Relaxed structures: Pm-3m YB6(111) on P63/mmc Ru(0001)

3 cells of YB6(111) on 13 of Ru(0001), with [11-2] along [7-5-20]; the film is strained by −2.8% and −2.8% in the plane and +3.6% along its normal. The learned potential PET-MAD placed the film on the substrate, for up to three pairs of terminations. DFT then relaxed up to 6 Å on each side of the interface, with the rest of the substrate held and the rest of the film rigid, and the same atoms of each slab alone.

The interface (90 B, 78 Ru and 15 Y atoms), relaxed in r2SCAN+rVV10:
183
Lattice="-2.6992 9.3502 0 -6.7479 -7.0126 0 0 0 38.4" pbc="T T F"
Ru -6.747 -5.455 7.697
Ru -5.397 -3.118 7.697
Ru -6.747 -0.78 7.697
Ru -4.048 -0.78 7.697
Ru -1.349 -0.78 7.697
Ru -8.097 1.557 7.697
Ru -5.397 1.557 7.697
Ru -2.698 1.557 7.697
Ru -6.747 3.895 7.697
Ru -4.048 3.895 7.697
Ru -1.349 3.895 7.697
Ru -5.397 6.232 7.697
Ru -2.698 6.232 7.697
Ru -6.748 -3.896 9.749
Ru -4.049 -3.896 9.749
Ru -8.097 -1.558 9.749
Ru -5.398 -1.558 9.749
Ru -2.699 -1.558 9.749
Ru -6.748 0.78 9.749
Ru -4.049 0.78 9.749
Ru -1.349 0.78 9.749
Ru -8.097 3.117 9.749
Ru -5.398 3.117 9.749
Ru -2.699 3.117 9.749
Ru -4.049 5.455 9.749
Ru -2.699 7.792 9.749
Ru -6.749 -5.455 11.901
Ru -5.399 -3.118 11.901
Ru -6.749 -0.78 11.901
Ru -4.049 -0.78 11.901
Ru -1.35 -0.78 11.901
Ru -8.098 1.557 11.901
Ru -5.399 1.557 11.901
Ru -2.7 1.557 11.901
Ru -6.749 3.895 11.901
Ru -4.049 3.895 11.901
Ru -1.35 3.895 11.901
Ru -5.399 6.232 11.901
Ru -2.7 6.232 11.901
Ru -6.736 -3.898 14.046
Ru -5.399 -1.545 14.045
Ru -2.698 -1.531 14.044
Ru -6.772 0.787 14.044
Ru -1.345 0.802 14.041
Ru -8.094 3.11 14.038
Ru -5.396 3.13 14.042
Ru -2.704 3.132 14.045
Ru -4.054 5.464 14.046
Ru -2.716 7.809 14.04
Ru -4.041 -3.873 14.061
Ru -8.095 -1.559 14.063
Ru -4.062 0.795 14.062
Ru -5.407 -3.079 16.148
Ru -6.706 -5.464 16.162
Ru -6.715 -0.79 16.151
Ru -4.076 -0.796 16.156
Ru -1.366 -0.738 16.163
Ru -8.13 1.528 16.154
Ru -5.461 1.573 16.16
Ru -2.703 1.584 16.158
Ru -1.334 3.838 16.159
Ru -6.734 3.881 16.155
Ru -4.053 3.897 16.155
Ru -2.722 6.227 16.159
Ru -5.361 6.277 16.163
Ru -3.955 -3.842 18.183
Ru -8.087 -1.666 18.181
Ru -4.146 0.834 18.188
Ru -1.399 0.867 18.247
Ru -2.73 3.097 18.244
Ru -5.406 3.158 18.242
Ru -4.015 5.444 18.242
Ru -6.591 -3.977 18.333
Ru -5.408 -1.554 18.272
Ru -2.701 -1.384 18.343
Ru -6.888 0.7 18.329
Ru -8.002 3.115 18.252
Ru -2.75 7.71 18.251
B -3.219 1.631 19.97
B -6.385 4.33 19.979
B -2.475 5.716 19.974
B -5.442 -5.258 20.146
B -4.903 -3.677 20.078
B -7.445 -0.913 20.073
B -3.785 -0.091 20.077
B -2.144 0.232 20.145
B -8.553 0.339 20.139
Y -7.655 -3.856 20.905
Y -6.225 1.552 20.898
Y -4.934 6.968 20.903
B -3.681 2.904 21.037
B -5.055 4.089 21.041
B -3.345 4.683 21.036
B -5.081 -2.518 21.233
B -6.354 -1.338 21.234
B -4.697 -0.824 21.237
B -6.108 -6.239 21.268
B -0.963 0.144 21.27
B -9.067 1.409 21.263
B -4.71 3.156 22.52
B -3.052 3.664 22.52
B -4.317 4.848 22.524
B -6.08 -2.277 22.661
B -4.408 -1.813 22.66
B -5.644 -0.599 22.665
B -0.337 0.925 22.696
B -8.441 2.176 22.69
B -3.303 8.568 22.695
Y -3.131 0.818 22.773
Y -7.135 4.652 22.77
Y -1.811 6.208 22.769
B -6.953 -3.187 23.694
B -3.183 -2.114 23.691
B -6 0.611 23.696
B -7.22 1.843 23.704
B -0.661 2.15 23.71
B -5.547 2.295 23.665
B -1.885 3.376 23.661
B -4.655 6.003 23.667
B -4.207 7.68 23.709
B -6.687 -4.137 25.122
B -2.5 -1.4 25.12
B -6.964 0.854 25.121
B -5.295 1.334 25.112
B -1.61 2.416 25.121
B -6.525 2.534 25.12
B -1.186 4.083 25.11
B -5.621 6.265 25.112
B -3.967 6.73 25.121
Y -5.385 -1.558 25.668
Y -9.433 2.338 25.668
Y -4.035 3.897 25.668
B -5.446 -4.436 26.166
B -8.26 -1.736 26.166
B -2.862 -0.178 26.166
B -7.844 -0.069 26.166
B -4.097 1.018 26.166
B -2.445 1.49 26.166
B -6.911 3.718 26.166
B -6.494 5.385 26.166
B -2.747 6.473 26.166
B -4.761 -3.718 27.576
B -7.565 -1.023 27.579
B -3.831 0.058 27.577
B -8.81 0.178 27.576
B -2.166 0.536 27.579
B -3.411 1.737 27.576
B -7.88 3.954 27.577
B -6.215 4.432 27.579
B -2.481 5.512 27.577
Y -7.632 -3.893 28.129
Y -6.282 1.561 28.129
Y -4.933 7.015 28.129
B -5.111 -2.507 28.576
B -6.34 -1.326 28.579
B -4.705 -0.851 28.576
B -0.942 0.233 28.579
B -9.159 1.389 28.576
B -3.761 2.948 28.576
B -8.754 3.045 28.576
B -4.991 4.128 28.579
B -3.356 4.603 28.576
B -7.004 -6.082 30.029
B -6.057 -2.267 30.026
B -4.435 -1.794 30.024
B -5.654 -0.628 30.029
B -8.483 2.102 30.024
B -4.708 3.188 30.026
B -3.085 3.66 30.024
B -4.305 4.826 30.029
B -3.358 8.642 30.026
Y -8.543 -0.782 30.235
Y -3.145 0.777 30.235
Y -7.194 4.673 30.235
B -3.123 -2.12 30.848
B -7.171 1.776 30.848
B -1.773 3.334 30.848
B -7.379 -4.782 30.854
B -6.991 -3.241 30.854
B -6.03 0.672 30.854
B -5.642 2.213 30.854
B -4.68 6.127 30.854
B -4.292 7.667 30.854

The strained slab of Pm-3m YB6(111) alone (90 B and 15 Y atoms), relaxed in r2SCAN+rVV10:
105
Lattice="-2.6992 9.3502 0 -6.7479 -7.0126 0 0 0 24" pbc="T T F"
B -5.139 -5.341 6.646
B -4.757 -3.788 6.647
B -7.65 -1 6.648
B -3.79 0.114 6.646
B -2.252 0.558 6.648
B -3.407 1.666 6.647
B -6.3 4.454 6.648
B -2.44 5.568 6.646
B -2.058 7.121 6.647
Y -7.645 -3.897 7.292
Y -6.295 1.558 7.292
Y -4.946 7.012 7.292
B -5.123 -2.511 7.543
B -6.359 -1.32 7.542
B -4.71 -0.845 7.543
B -0.961 0.239 7.542
B -3.774 2.943 7.543
B -8.758 3.051 7.543
B -5.01 4.135 7.542
B -3.36 4.61 7.543
B -2.424 8.397 7.543
B -7.023 -6.054 8.992
B -6.09 -2.277 8.992
B -4.431 -1.798 8.991
B -0.692 -0.718 8.992
B -5.673 -0.6 8.992
B -8.48 2.097 8.991
B -4.74 3.178 8.992
B -3.081 3.656 8.991
B -4.324 4.854 8.992
Y -4.509 -4.672 9.405
Y -3.159 0.782 9.405
Y -1.809 6.236 9.405
B -7.368 -4.86 10.04
B -6.953 -3.172 10.04
B -3.223 -2.098 10.041
B -1.554 -1.613 10.04
B -6.019 0.594 10.04
B -7.272 1.798 10.041
B -5.603 2.283 10.04
B -1.874 3.357 10.041
B -4.669 6.049 10.04
B -6.68 -4.133 11.462
B -2.527 -1.379 11.463
B -6.988 0.838 11.464
B -5.33 1.321 11.462
B -1.59 2.397 11.464
B -6.576 2.517 11.463
B -1.177 4.075 11.463
B -5.639 6.292 11.464
B -3.981 6.775 11.462
Y -5.398 -1.555 12.003
Y 0 0.003 12.003
Y -4.049 3.899 12.003
B -5.46 -4.433 12.501
B -2.876 -0.175 12.5
B -7.858 -0.066 12.501
B -4.111 1.021 12.501
B -2.459 1.492 12.501
B -6.924 3.721 12.5
B -1.526 5.279 12.5
B -6.508 5.388 12.501
B -2.761 6.475 12.501
B -5.194 -5.394 13.912
B -4.775 -3.715 13.912
B -7.578 -1.02 13.914
B -3.845 0.06 13.912
B -8.823 0.181 13.912
B -2.18 0.538 13.914
B -3.425 1.739 13.912
B -6.229 4.434 13.914
B -2.495 5.515 13.912
Y -7.646 -3.891 14.464
Y -2.248 -2.332 14.464
Y -6.296 1.564 14.464
B -6.069 -6.303 14.911
B -5.125 -2.504 14.911
B -6.354 -1.323 14.914
B -4.719 -0.849 14.911
B -0.956 0.235 14.914
B -3.775 2.95 14.911
B -5.005 4.131 14.914
B -3.369 4.606 14.911
B -2.426 8.405 14.911
B -6.071 -2.264 16.361
B -4.449 -1.792 16.359
B -5.668 -0.625 16.364
B -0.27 0.933 16.364
B -8.497 2.104 16.359
B -4.722 3.19 16.361
B -3.099 3.663 16.359
B -4.319 4.829 16.364
B -3.372 8.644 16.361
Y -4.508 -4.675 16.57
Y -3.159 0.779 16.57
Y -1.809 6.234 16.57
B -7.005 -3.239 17.189
B -3.137 -2.118 17.183
B -6.044 0.675 17.189
B -7.185 1.778 17.183
B -5.655 2.215 17.189
B -0.645 2.233 17.189
B -1.787 3.337 17.183
B -4.694 6.129 17.189
B -4.306 7.67 17.189
